Relaxed structures: F-43m GaP(100) on Pnma CuSbS2(001)

6 cells of GaP(100) on 4 of CuSbS2(001), with [011] along [010]; the film is strained by +4.8% and −1.9% in the plane and −1.3% along its normal. The learned potential PET-MAD placed the film on the substrate, for up to three pairs of terminations. DFT then relaxed up to 6 Å on each side of the interface, with the rest of the substrate held and the rest of the film rigid, and the same atoms of each slab alone.

The interface (32 Cu, 42 Ga, 42 P, 64 S and 32 Sb atoms), relaxed in r2SCAN+rVV10:
212
Lattice="-7.5376 0 0 -3.7688 -12.0849 0 0 0 60.48" pbc="T T F"
Sb -6.59 -7.59 7.393
Sb -2.821 -7.59 7.393
Sb -6.59 -1.548 7.393
Sb -2.821 -1.548 7.393
S -10.359 -11.304 7.772
S -6.591 -11.304 7.772
S -6.591 -5.261 7.772
S -2.822 -5.261 7.772
Cu -8.473 -10.59 8.84
Cu -4.704 -10.59 8.84
Cu -8.473 -4.547 8.84
Cu -4.704 -4.547 8.84
S -8.476 -8.328 8.969
S -4.707 -8.328 8.969
S -4.707 -2.286 8.969
S -0.938 -2.286 8.969
S -8.484 -11.32 11.005
S -4.715 -11.32 11.005
S -8.484 -5.277 11.005
S -4.715 -5.277 11.005
Cu -8.481 -7.557 11.104
Cu -4.712 -7.557 11.104
Cu -4.712 -1.514 11.104
Cu -0.943 -1.514 11.104
S -6.595 -8.311 12.163
S -2.827 -8.311 12.163
S -6.595 -2.269 12.163
S -2.827 -2.269 12.163
Sb -10.364 -10.715 12.647
Sb -6.595 -10.715 12.647
Sb -6.595 -4.672 12.647
Sb -2.827 -4.672 12.647
Sb -8.48 -7.412 14.48
Sb -4.711 -7.412 14.48
Sb -4.711 -1.37 14.48
Sb -0.942 -1.37 14.48
S -8.48 -9.816 14.964
S -4.711 -9.816 14.964
S -8.48 -3.773 14.964
S -4.711 -3.773 14.964
Cu -10.364 -10.57 16.048
Cu -6.595 -10.57 16.048
Cu -6.595 -4.528 16.048
Cu -2.827 -4.528 16.048
S -6.595 -6.801 16.134
S -2.827 -6.801 16.134
S -6.595 -0.758 16.134
S -2.827 -0.758 16.134
S -10.364 -9.822 18.201
S -6.595 -9.822 18.201
S -6.595 -3.78 18.201
S -2.827 -3.78 18.201
Cu -6.595 -7.549 18.287
Cu -2.827 -7.549 18.287
Cu -6.595 -1.506 18.287
Cu -2.827 -1.506 18.287
S -8.48 -6.795 19.37
S -4.711 -6.795 19.37
S -4.711 -0.752 19.37
S -0.942 -0.752 19.37
Sb -8.48 -10.434 19.855
Sb -4.711 -10.434 19.855
Sb -8.48 -4.391 19.855
Sb -4.711 -4.391 19.855
Sb -6.595 -7.694 21.688
Sb -2.827 -7.694 21.688
Sb -6.595 -1.651 21.688
Sb -2.827 -1.651 21.688
S -10.364 -11.333 22.172
S -6.595 -11.333 22.172
S -6.595 -5.29 22.172
S -2.827 -5.29 22.172
Cu -8.48 -10.579 23.255
Cu -4.711 -10.579 23.255
S -8.48 -8.305 23.342
S -4.711 -8.305 23.342
Cu -8.48 -4.536 23.255
Cu -4.711 -4.536 23.255
S -4.711 -2.263 23.342
S -0.942 -2.263 23.342
S -8.48 -11.327 25.408
S -4.711 -11.327 25.408
S -8.48 -5.284 25.408
S -4.711 -5.284 25.408
Cu -8.48 -7.557 25.495
Cu -4.711 -7.557 25.495
Cu -4.711 -1.515 25.495
Cu -0.942 -1.515 25.495
S -6.595 -8.311 26.578
S -2.827 -8.311 26.578
S -6.595 -2.269 26.578
S -2.827 -2.269 26.578
Sb -10.364 -10.715 27.062
Sb -6.595 -10.715 27.062
Sb -6.595 -4.672 27.062
Sb -2.827 -4.672 27.062
Sb -8.48 -7.412 28.895
Sb -4.711 -7.412 28.895
Sb -4.711 -1.37 28.895
Sb -0.942 -1.37 28.895
S -8.48 -9.816 29.38
S -4.711 -9.816 29.38
S -8.48 -3.773 29.38
S -4.711 -3.773 29.38
Cu -10.359 -10.657 30.333
Cu -6.591 -10.622 30.368
S -2.83 -6.771 30.546
Cu -6.601 -4.498 30.486
S -2.833 -0.787 30.545
S -6.556 -6.776 30.551
Cu -2.827 -4.473 30.571
S -6.603 -0.811 30.601
S -10.44 -9.875 32.437
S -6.662 -9.788 32.44
S -6.414 -3.745 32.61
Cu -6.413 -7.557 32.742
Cu -2.771 -7.611 32.685
Cu -2.898 -1.522 32.676
S -2.853 -3.753 32.794
Cu -6.685 -1.522 32.877
S -8.393 -6.89 33.64
S -4.563 -6.944 33.927
Sb -8.241 -4.511 33.944
S -1.102 -0.693 33.911
S -4.702 -0.601 33.868
Sb -4.811 -10.319 34.078
Sb -8.553 -10.198 34.088
Sb -4.058 -4.456 35.062
Ga -3.302 -7.904 35.606
Ga -2.98 -0.553 35.557
Ga -6.719 -4.18 36.256
P -6.725 -10.445 36.446
P -10.522 -10.1 36.407
P -6.721 -1.979 36.632
P -6.705 -6.407 36.669
P -2.984 -2.511 36.703
P -2.946 -6.016 36.815
Ga -4.854 -10.282 37.91
Ga -8.624 -10.234 37.89
Ga -8.495 -6.157 38.139
Ga -4.894 -2.195 38.088
Ga -1.026 -2.243 38.057
Ga -4.917 -6.201 38.173
P -8.62 -8.254 39.302
P -4.857 -8.293 39.325
P -1.082 -0.175 39.3
P -4.861 -0.134 39.306
P -8.607 -4.186 39.435
P -4.855 -4.186 39.431
Ga -2.966 -8.258 40.722
Ga -6.742 -8.249 40.73
Ga -6.739 -0.181 40.719
Ga -2.971 -0.165 40.71
Ga -6.729 -4.206 40.8
Ga -2.968 -4.21 40.784
P -10.51 -10.255 42.041
P -6.742 -10.255 42.041
P -6.741 -6.227 42.041
P -2.973 -6.227 42.041
P -6.741 -2.198 42.041
P -2.973 -2.198 42.041
Ga -8.626 -10.255 43.428
Ga -4.857 -10.255 43.428
Ga -8.626 -6.226 43.428
Ga -4.857 -6.226 43.428
Ga -4.857 -2.198 43.428
Ga -1.088 -2.198 43.428
P -8.626 -8.241 44.723
P -4.857 -8.241 44.723
P -8.626 -4.213 44.723
P -4.857 -4.213 44.723
P -4.857 -0.184 44.723
P -1.088 -0.184 44.723
Ga -6.741 -8.24 46.109
Ga -2.972 -8.24 46.109
Ga -6.741 -4.212 46.109
Ga -2.972 -4.212 46.109
Ga -6.741 -0.184 46.109
Ga -2.972 -0.184 46.109
P -10.51 -10.255 47.404
P -6.742 -10.255 47.404
P -6.741 -6.227 47.404
P -2.973 -6.227 47.404
P -6.741 -2.198 47.404
P -2.973 -2.198 47.404
Ga -4.857 -10.25 48.796
Ga -8.625 -10.249 48.788
Ga -8.626 -6.222 48.796
Ga -4.856 -6.221 48.788
Ga -4.857 -2.194 48.796
Ga -1.087 -2.193 48.788
P -8.628 -8.243 50.077
P -4.859 -8.229 50.077
P -8.628 -4.201 50.077
P -4.859 -4.214 50.077
P -4.859 -0.173 50.077
P -1.09 -0.186 50.077
Ga -6.743 -8.235 51.486
Ga -2.974 -8.236 51.486
Ga -6.743 -4.208 51.486
Ga -2.974 -4.206 51.486
Ga -6.743 -0.178 51.486
Ga -2.974 -0.18 51.486
P -6.466 -10.249 52.871
P -3.254 -10.249 52.868
P -7.023 -6.22 52.868
P -2.697 -6.221 52.871
P -6.466 -2.192 52.871
P -3.254 -2.192 52.868
Ga -8.629 -10.254 53.043
Ga -4.86 -6.226 53.043
Ga -1.091 -2.197 53.043

The strained slab of F-43m GaP(100) alone (42 Ga and 42 P atoms), relaxed in r2SCAN+rVV10:
84
Lattice="-7.5376 0 0 -3.7688 -12.0849 0 0 0 30.24" pbc="T T F"
Ga -3.052 -8.29 6.776
Ga -6.821 -4.261 6.776
Ga -3.052 -0.233 6.775
P -10.589 -10.485 6.907
P -6.82 -10.123 6.906
P -6.82 -6.457 6.907
P -3.051 -6.094 6.907
P -3.051 -2.429 6.907
P -6.82 -2.066 6.907
Ga -8.704 -10.303 8.383
Ga -4.936 -10.304 8.383
Ga -8.705 -6.276 8.383
Ga -4.936 -6.275 8.384
Ga -4.936 -2.247 8.383
Ga -1.167 -2.247 8.384
P -8.695 -8.29 9.705
P -4.945 -8.29 9.705
P -8.714 -4.261 9.705
P -4.926 -4.261 9.705
P -4.945 -0.233 9.705
P -1.157 -0.233 9.705
Ga -6.82 -8.289 11.104
Ga -3.051 -8.289 11.09
Ga -6.82 -4.261 11.09
Ga -3.051 -4.261 11.104
Ga -6.82 -0.233 11.104
Ga -3.051 -0.233 11.09
P -10.588 -10.303 12.389
P -6.819 -10.303 12.389
P -6.819 -6.275 12.389
P -3.051 -6.275 12.389
P -6.819 -2.247 12.389
P -3.051 -2.247 12.389
Ga -8.704 -10.303 13.776
Ga -4.935 -10.303 13.776
Ga -8.704 -6.275 13.776
Ga -4.935 -6.275 13.776
Ga -4.935 -2.246 13.776
Ga -1.166 -2.246 13.776
P -8.704 -8.289 15.07
P -4.935 -8.289 15.07
P -8.704 -4.261 15.07
P -4.935 -4.261 15.07
P -4.935 -0.233 15.07
P -1.166 -0.233 15.07
Ga -6.819 -8.289 16.457
Ga -3.05 -8.289 16.457
Ga -6.819 -4.261 16.457
Ga -3.05 -4.261 16.457
Ga -6.819 -0.232 16.457
Ga -3.05 -0.232 16.457
P -10.588 -10.303 17.752
P -6.819 -10.303 17.752
P -6.819 -6.275 17.752
P -3.051 -6.275 17.752
P -6.819 -2.247 17.752
P -3.051 -2.247 17.752
Ga -8.703 -10.298 19.136
Ga -4.935 -10.299 19.144
Ga -8.704 -6.27 19.144
Ga -4.934 -6.27 19.136
Ga -4.935 -2.242 19.144
Ga -1.165 -2.241 19.136
P -8.706 -8.291 20.425
P -4.937 -8.278 20.424
P -4.937 -4.263 20.425
P -8.706 -4.25 20.424
P -4.937 -0.221 20.424
P -1.168 -0.234 20.425
Ga -6.821 -8.283 21.834
Ga -3.052 -8.285 21.834
Ga -6.821 -4.256 21.834
Ga -3.052 -4.255 21.834
Ga -6.821 -0.226 21.834
Ga -3.052 -0.228 21.834
P -6.543 -10.297 23.219
P -3.332 -10.297 23.216
P -7.101 -6.269 23.216
P -2.775 -6.269 23.219
P -6.543 -2.241 23.219
P -3.332 -2.241 23.216
Ga -8.706 -10.302 23.391
Ga -4.938 -6.274 23.391
Ga -1.169 -2.246 23.391

The interface (32 Cu, 42 Ga, 42 P, 64 S and 32 Sb atoms), relaxed in r2SCAN+rVV10:
212
Lattice="-7.5376 0 0 -3.7688 -12.0849 0 0 0 60.48" pbc="T T F"
S -10.365 -9.741 7.365
S -6.596 -9.741 7.365
S -6.596 -3.698 7.365
S -2.828 -3.698 7.365
Cu -6.593 -7.637 8.03
Cu -2.824 -7.637 8.03
Cu -6.593 -1.595 8.03
Cu -2.824 -1.595 8.03
S -8.477 -6.613 8.457
S -4.709 -6.613 8.457
S -4.709 -0.571 8.457
S -0.94 -0.571 8.457
Sb -8.48 -10.276 9.007
Sb -4.711 -10.276 9.007
Sb -8.48 -4.234 9.007
Sb -4.711 -4.234 9.007
Sb -6.598 -7.644 10.989
Sb -2.829 -7.644 10.989
Sb -6.598 -1.601 10.989
Sb -2.829 -1.601 10.989
S -10.364 -11.298 11.45
S -6.596 -11.298 11.45
S -6.596 -5.255 11.45
S -2.827 -5.255 11.45
Cu -8.48 -10.579 12.515
Cu -4.711 -10.579 12.515
Cu -8.48 -4.536 12.515
Cu -4.711 -4.536 12.515
S -8.48 -8.305 12.602
S -4.711 -8.305 12.602
S -4.711 -2.263 12.602
S -0.942 -2.263 12.602
S -8.48 -11.327 14.668
S -4.711 -11.327 14.668
S -8.48 -5.284 14.668
S -4.711 -5.284 14.668
Cu -8.48 -7.557 14.755
Cu -4.711 -7.557 14.755
Cu -4.711 -1.515 14.755
Cu -0.942 -1.515 14.755
S -6.595 -8.311 15.838
S -2.827 -8.311 15.838
S -6.595 -2.269 15.838
S -2.827 -2.269 15.838
Sb -10.364 -10.715 16.322
Sb -6.595 -10.715 16.322
Sb -6.595 -4.672 16.322
Sb -2.827 -4.672 16.322
Sb -8.48 -7.412 18.155
Sb -4.711 -7.412 18.155
Sb -4.711 -1.37 18.155
Sb -0.942 -1.37 18.155
S -8.48 -9.816 18.64
S -4.711 -9.816 18.64
S -8.48 -3.773 18.64
S -4.711 -3.773 18.64
Cu -10.364 -10.57 19.723
Cu -6.595 -10.57 19.723
Cu -6.595 -4.528 19.723
Cu -2.827 -4.528 19.723
S -6.595 -6.801 19.809
S -2.827 -6.801 19.809
S -6.595 -0.758 19.809
S -2.827 -0.758 19.809
S -10.364 -9.822 21.876
S -6.595 -9.822 21.876
S -6.595 -3.78 21.876
S -2.827 -3.78 21.876
Cu -6.595 -7.549 21.962
Cu -2.827 -7.549 21.962
Cu -6.595 -1.506 21.962
Cu -2.827 -1.506 21.962
S -8.48 -6.795 23.046
S -4.711 -6.795 23.046
S -4.711 -0.752 23.046
S -0.942 -0.752 23.046
Sb -8.48 -10.434 23.53
Sb -4.711 -10.434 23.53
Sb -8.48 -4.391 23.53
Sb -4.711 -4.391 23.53
Sb -6.595 -7.694 25.363
Sb -2.827 -7.694 25.363
Sb -6.595 -1.651 25.363
Sb -2.827 -1.651 25.363
S -10.364 -11.333 25.847
S -6.595 -11.333 25.847
S -6.595 -5.29 25.847
S -2.827 -5.29 25.847
Cu -8.48 -10.579 26.931
Cu -4.711 -10.579 26.931
Cu -8.48 -4.536 26.931
Cu -4.711 -4.536 26.931
S -8.48 -8.305 27.017
S -4.711 -8.305 27.017
S -4.711 -2.263 27.017
S -0.942 -2.263 27.017
S -8.48 -11.327 29.083
S -4.711 -11.327 29.083
S -8.48 -5.284 29.083
S -4.711 -5.284 29.083
Cu -8.48 -7.557 29.17
Cu -4.711 -7.557 29.17
Cu -4.711 -1.515 29.17
Cu -0.942 -1.515 29.17
S -6.592 -8.317 30.174
S -2.837 -8.304 30.208
S -6.571 -2.253 30.242
S -2.819 -2.254 30.26
Sb -6.552 -10.695 30.735
Sb -2.832 -4.641 30.67
Sb -10.313 -10.693 30.764
Sb -6.611 -4.604 30.777
Sb -8.445 -7.34 32.419
Sb -4.653 -7.395 32.517
Sb -0.794 -1.165 32.566
Sb -4.437 -1.288 32.763
S -8.652 -9.713 33.037
S -4.95 -9.745 33.056
S -8.2 -3.533 33.305
Cu -2.624 -4.535 33.506
S -4.656 -3.588 33.644
S -6.576 -6.675 34.042
S -2.704 -6.737 34.089
S -6.465 -0.4 34.113
Cu -10.603 -10.161 34.323
S -2.591 -0.578 34.292
Cu -6.91 -10.447 34.418
Cu -7.925 -3.625 35.519
Ga -7.53 -7.495 36.047
Ga -4.216 -3.573 36.032
Ga -3.862 -11.846 36.28
P -7.571 -9.713 36.525
P -3.801 -9.604 36.544
P -4.138 -5.745 36.714
P -4.139 -1.44 36.795
P -7.889 -5.416 36.861
P -7.885 -1.884 36.92
Ga -9.504 -9.703 38.035
Ga -5.76 -9.648 38.039
Ga -5.926 -5.579 38.214
Ga -2.279 -5.624 38.176
Ga -2.28 -1.648 38.23
Ga -5.922 -1.679 38.273
P -9.631 -11.667 39.445
P -5.873 -11.651 39.42
P -9.638 -7.692 39.399
P -5.858 -7.667 39.421
P -2.204 -3.647 39.522
P -5.947 -3.644 39.573
Ga -7.752 -11.673 40.845
Ga -3.996 -11.672 40.836
Ga -7.762 -7.668 40.823
Ga -3.98 -7.675 40.831
Ga -7.849 -3.634 40.891
Ga -4.048 -3.635 40.913
P -7.782 -9.674 42.153
P -4.014 -9.674 42.153
P -7.782 -5.645 42.153
P -4.014 -5.645 42.153
P -7.782 -1.617 42.153
P -4.014 -1.617 42.153
Ga -9.667 -9.673 43.539
Ga -5.898 -9.673 43.539
Ga -5.898 -5.645 43.539
Ga -2.129 -5.645 43.539
Ga -5.898 -1.617 43.539
Ga -2.129 -1.617 43.539
P -9.667 -11.688 44.834
P -5.898 -11.688 44.834
P -9.667 -7.66 44.834
P -5.898 -7.66 44.834
P -5.898 -3.631 44.834
P -2.129 -3.631 44.834
Ga -7.782 -11.688 46.221
Ga -4.013 -11.688 46.221
Ga -7.782 -7.659 46.221
Ga -4.013 -7.659 46.221
Ga -7.782 -3.631 46.221
Ga -4.013 -3.631 46.221
P -7.782 -9.674 47.516
P -4.014 -9.674 47.516
P -7.782 -5.645 47.516
P -4.014 -5.645 47.516
P -7.782 -1.617 47.516
P -4.014 -1.617 47.516
Ga -9.667 -9.669 48.907
Ga -5.897 -9.668 48.899
Ga -5.898 -5.641 48.907
Ga -2.128 -5.64 48.899
Ga -5.897 -1.612 48.899
Ga -2.129 -1.612 48.907
P -9.669 -11.69 50.188
P -5.9 -11.677 50.188
P -5.9 -7.661 50.188
P -9.669 -7.648 50.188
P -5.9 -3.62 50.188
P -2.131 -3.633 50.188
Ga -7.784 -11.682 51.597
Ga -4.015 -11.683 51.597
Ga -7.784 -7.655 51.597
Ga -4.015 -7.653 51.597
Ga -7.784 -3.625 51.597
Ga -4.015 -3.627 51.597
P -8.064 -9.667 52.98
P -3.738 -9.668 52.982
P -7.506 -5.64 52.982
P -4.295 -5.639 52.98
P -3.738 -1.611 52.982
P -0.526 -1.611 52.98
Ga -5.901 -9.673 53.154
Ga -2.132 -5.644 53.154
Ga -5.901 -1.616 53.154

The interface (32 Cu, 42 Ga, 42 P, 64 S and 32 Sb atoms), relaxed in r2SCAN+rVV10:
212
Lattice="-7.5376 0 0 -3.7688 -12.0849 0 0 0 60.48" pbc="T T F"
S -10.365 -9.741 6.512
S -6.596 -9.741 6.512
S -6.596 -3.698 6.512
S -2.828 -3.698 6.512
Cu -6.593 -7.637 7.178
Cu -2.824 -7.637 7.178
Cu -6.593 -1.595 7.178
Cu -2.824 -1.595 7.178
S -8.477 -6.613 7.604
S -4.709 -6.613 7.604
S -4.709 -0.571 7.604
S -0.94 -0.571 7.604
Sb -8.48 -10.276 8.155
Sb -4.711 -10.276 8.155
Sb -8.48 -4.234 8.155
Sb -4.711 -4.234 8.155
Sb -6.598 -7.644 10.137
Sb -2.829 -7.644 10.137
Sb -6.598 -1.601 10.137
Sb -2.829 -1.601 10.137
S -10.364 -11.298 10.597
S -6.596 -11.298 10.597
S -6.596 -5.255 10.597
S -2.827 -5.255 10.597
Cu -8.48 -10.579 11.663
Cu -4.711 -10.579 11.663
S -8.48 -8.305 11.749
S -4.711 -8.305 11.749
Cu -8.48 -4.536 11.663
Cu -4.711 -4.536 11.663
S -4.711 -2.263 11.749
S -0.942 -2.263 11.749
S -8.48 -11.327 13.816
S -4.711 -11.327 13.816
S -8.48 -5.284 13.816
S -4.711 -5.284 13.816
Cu -8.48 -7.557 13.902
Cu -4.711 -7.557 13.902
Cu -4.711 -1.515 13.902
Cu -0.942 -1.515 13.902
S -6.595 -8.311 14.985
S -2.827 -8.311 14.985
S -6.595 -2.269 14.985
S -2.827 -2.269 14.985
Sb -10.364 -10.715 15.47
Sb -6.595 -10.715 15.47
Sb -6.595 -4.672 15.47
Sb -2.827 -4.672 15.47
Sb -8.48 -7.412 17.303
Sb -4.711 -7.412 17.303
Sb -4.711 -1.37 17.303
Sb -0.942 -1.37 17.303
S -8.48 -9.816 17.787
S -4.711 -9.816 17.787
S -8.48 -3.773 17.787
S -4.711 -3.773 17.787
Cu -10.364 -10.57 18.87
Cu -6.595 -10.57 18.87
Cu -6.595 -4.528 18.87
Cu -2.827 -4.528 18.87
S -6.595 -6.801 18.957
S -2.827 -6.801 18.957
S -6.595 -0.758 18.957
S -2.827 -0.758 18.957
S -10.364 -9.822 21.023
S -6.595 -9.822 21.023
S -6.595 -3.78 21.023
S -2.827 -3.78 21.023
Cu -6.595 -7.549 21.11
Cu -2.827 -7.549 21.11
Cu -6.595 -1.506 21.11
Cu -2.827 -1.506 21.11
S -8.48 -6.795 22.193
S -4.711 -6.795 22.193
S -4.711 -0.752 22.193
S -0.942 -0.752 22.193
Sb -8.48 -10.434 22.677
Sb -4.711 -10.434 22.677
Sb -8.48 -4.391 22.677
Sb -4.711 -4.391 22.677
Sb -6.595 -7.694 24.51
Sb -2.827 -7.694 24.51
Sb -6.595 -1.651 24.51
Sb -2.827 -1.651 24.51
S -10.364 -11.333 24.995
S -6.595 -11.333 24.995
S -6.595 -5.29 24.995
S -2.827 -5.29 24.995
Cu -8.48 -10.579 26.078
Cu -4.711 -10.579 26.078
Cu -8.48 -4.536 26.078
Cu -4.711 -4.536 26.078
S -8.48 -8.305 26.164
S -4.711 -8.305 26.164
S -4.711 -2.263 26.164
S -0.942 -2.263 26.164
S -8.48 -11.327 28.231
S -4.711 -11.327 28.231
S -8.48 -5.284 28.231
S -4.711 -5.284 28.231
Cu -8.48 -7.557 28.317
Cu -4.711 -7.557 28.317
Cu -4.711 -1.515 28.317
Cu -0.942 -1.515 28.317
S -6.595 -2.305 29.33
S -2.826 -8.31 29.356
S -2.827 -2.264 29.386
S -6.596 -8.232 29.489
Sb -10.365 -10.689 29.858
Sb -6.596 -10.678 29.893
Sb -6.597 -4.682 29.884
Sb -2.827 -4.703 29.894
Sb -4.656 -1.387 31.59
Sb -0.967 -1.384 31.603
Sb -8.515 -7.404 31.864
Sb -4.671 -7.406 31.867
S -8.407 -9.841 32.172
S -4.771 -9.847 32.162
S -8.471 -3.744 32.212
S -4.706 -3.744 32.207
Cu -10.358 -10.618 32.926
S -2.819 -0.859 33.248
S -6.596 -6.557 33.309
Cu -6.587 -10.736 33.394
Cu -2.821 -4.196 33.38
S -6.584 -0.787 33.423
Cu -6.589 -4.157 33.597
S -2.823 -7.539 33.846
P -2.814 -5.713 34.982
P -6.58 -2.333 34.98
P -6.569 -9.327 35.086
Ga -4.34 -1.978 36.213
Ga -1.269 -1.978 36.216
Ga -8.118 -5.904 36.265
Ga -5.032 -5.906 36.269
Ga -8.068 -9.933 36.636
Ga -5.072 -9.935 36.636
P -8.474 -12.03 37.578
P -4.67 -12.031 37.581
P -8.463 -3.915 37.611
P -4.686 -3.915 37.611
P -8.508 -7.883 37.672
P -4.639 -7.883 37.674
Ga -10.34 -11.969 39.011
Ga -6.573 -11.971 39.01
Ga -6.574 -7.916 39.037
Ga -2.805 -3.937 39.006
Ga -6.574 -3.849 38.998
Ga -2.804 -7.894 39.1
P -10.342 -9.951 40.327
P -6.573 -9.948 40.321
P -6.573 -5.891 40.319
P -6.573 -1.875 40.33
P -2.804 -1.896 40.317
P -2.804 -5.893 40.359
Ga -8.457 -9.938 41.717
Ga -4.689 -9.938 41.717
Ga -8.457 -5.91 41.717
Ga -4.689 -5.91 41.717
Ga -4.689 -1.882 41.717
Ga -0.92 -1.882 41.717
P -8.458 -11.953 43.012
P -4.689 -11.953 43.012
P -8.458 -7.924 43.012
P -4.689 -7.924 43.012
P -8.458 -3.896 43.012
P -4.689 -3.896 43.012
Ga -10.342 -11.952 44.399
Ga -6.573 -11.952 44.399
Ga -6.573 -7.924 44.399
Ga -2.804 -7.924 44.399
Ga -6.573 -3.896 44.399
Ga -2.804 -3.896 44.399
P -10.342 -9.938 45.693
P -6.573 -9.938 45.693
P -6.573 -5.91 45.693
P -2.804 -5.91 45.693
P -6.573 -1.882 45.693
P -2.804 -1.882 45.693
Ga -8.457 -9.938 47.08
Ga -4.689 -9.938 47.08
Ga -8.457 -5.91 47.08
Ga -4.689 -5.91 47.08
Ga -4.689 -1.882 47.08
Ga -0.92 -1.882 47.08
P -8.458 -11.952 48.349
P -4.69 -7.924 48.349
P -8.458 -3.896 48.349
P -4.689 -11.952 48.391
P -8.458 -7.924 48.391
P -4.689 -3.895 48.391
Ga -10.308 -11.948 49.753
Ga -6.608 -11.947 49.757
Ga -6.539 -7.92 49.753
Ga -2.839 -7.918 49.757
Ga -6.608 -3.89 49.757
Ga -2.77 -3.891 49.753
P -10.348 -9.935 51.071
P -6.579 -9.932 51.074
P -6.579 -5.907 51.071
P -2.81 -5.903 51.074
P -6.579 -1.875 51.074
P -2.81 -1.878 51.071
Ga -4.692 -10.457 52.359
Ga -8.463 -9.409 52.364
Ga -8.461 -6.428 52.359
Ga -4.695 -5.381 52.364
Ga -4.692 -2.4 52.359
Ga -0.926 -1.352 52.364
P -4.732 -11.942 54.024
P -8.501 -7.914 54.024
P -4.732 -3.886 54.024

The strained slab of F-43m GaP(100) alone (42 Ga and 42 P atoms), relaxed in r2SCAN+rVV10:
84
Lattice="-7.5376 0 0 -3.7688 -12.0849 0 0 0 33.6" pbc="T T F"
P -6.566 -9.97 7.138
P -2.797 -5.937 7.138
P -6.566 -1.91 7.137
Ga -7.996 -9.903 8.831
Ga -5.136 -9.903 8.832
Ga -8.905 -5.875 8.832
Ga -4.227 -5.875 8.832
Ga -7.996 -1.846 8.831
Ga -5.136 -1.846 8.831
P -8.456 -11.919 10.058
P -4.676 -11.919 10.058
P -8.445 -7.891 10.058
P -4.687 -7.891 10.058
P -8.455 -3.862 10.058
P -4.676 -3.862 10.058
Ga -10.334 -11.913 11.472
Ga -6.566 -11.937 11.461
Ga -6.565 -7.885 11.472
Ga -2.797 -7.909 11.461
Ga -6.566 -3.881 11.461
Ga -2.797 -3.856 11.471
P -10.334 -9.909 12.761
P -6.565 -9.913 12.759
P -6.565 -5.88 12.761
P -2.796 -5.884 12.759
P -6.565 -1.856 12.759
P -2.796 -1.852 12.761
Ga -8.449 -9.91 14.15
Ga -4.68 -9.91 14.15
Ga -8.449 -5.882 14.15
Ga -4.681 -5.882 14.15
Ga -4.68 -1.854 14.15
Ga -0.912 -1.854 14.15
P -8.45 -11.925 15.444
P -4.681 -11.925 15.444
P -8.449 -7.897 15.444
P -4.681 -7.897 15.444
P -8.45 -3.868 15.444
P -4.681 -3.868 15.444
Ga -10.334 -11.925 16.831
Ga -6.565 -11.925 16.831
Ga -6.565 -7.896 16.831
Ga -2.796 -7.896 16.831
Ga -6.565 -3.868 16.831
Ga -2.796 -3.868 16.831
P -10.334 -9.911 18.126
P -6.565 -9.911 18.126
P -6.565 -5.883 18.126
P -2.796 -5.883 18.126
P -6.565 -1.854 18.126
P -2.796 -1.854 18.126
Ga -8.449 -9.91 19.512
Ga -4.68 -9.91 19.512
Ga -8.449 -5.882 19.512
Ga -4.681 -5.882 19.512
Ga -4.68 -1.854 19.512
Ga -0.912 -1.854 19.512
P -8.45 -11.925 20.781
P -4.681 -11.924 20.823
P -8.449 -7.896 20.823
P -4.681 -7.896 20.781
P -8.45 -3.868 20.781
P -4.681 -3.868 20.823
Ga -10.3 -11.92 22.185
Ga -6.599 -11.919 22.189
Ga -6.531 -7.892 22.185
Ga -2.831 -7.891 22.189
Ga -6.599 -3.862 22.189
Ga -2.762 -3.864 22.185
P -10.339 -9.907 23.503
P -6.571 -9.904 23.506
P -6.571 -5.879 23.503
P -2.802 -5.876 23.506
P -2.802 -1.851 23.503
P -6.571 -1.847 23.506
Ga -4.684 -10.429 24.791
Ga -8.455 -9.381 24.797
Ga -8.452 -6.401 24.791
Ga -4.687 -5.353 24.797
Ga -4.684 -2.372 24.791
Ga -0.918 -1.325 24.797
P -4.724 -11.915 26.456
P -8.493 -7.886 26.456
P -4.724 -3.858 26.456
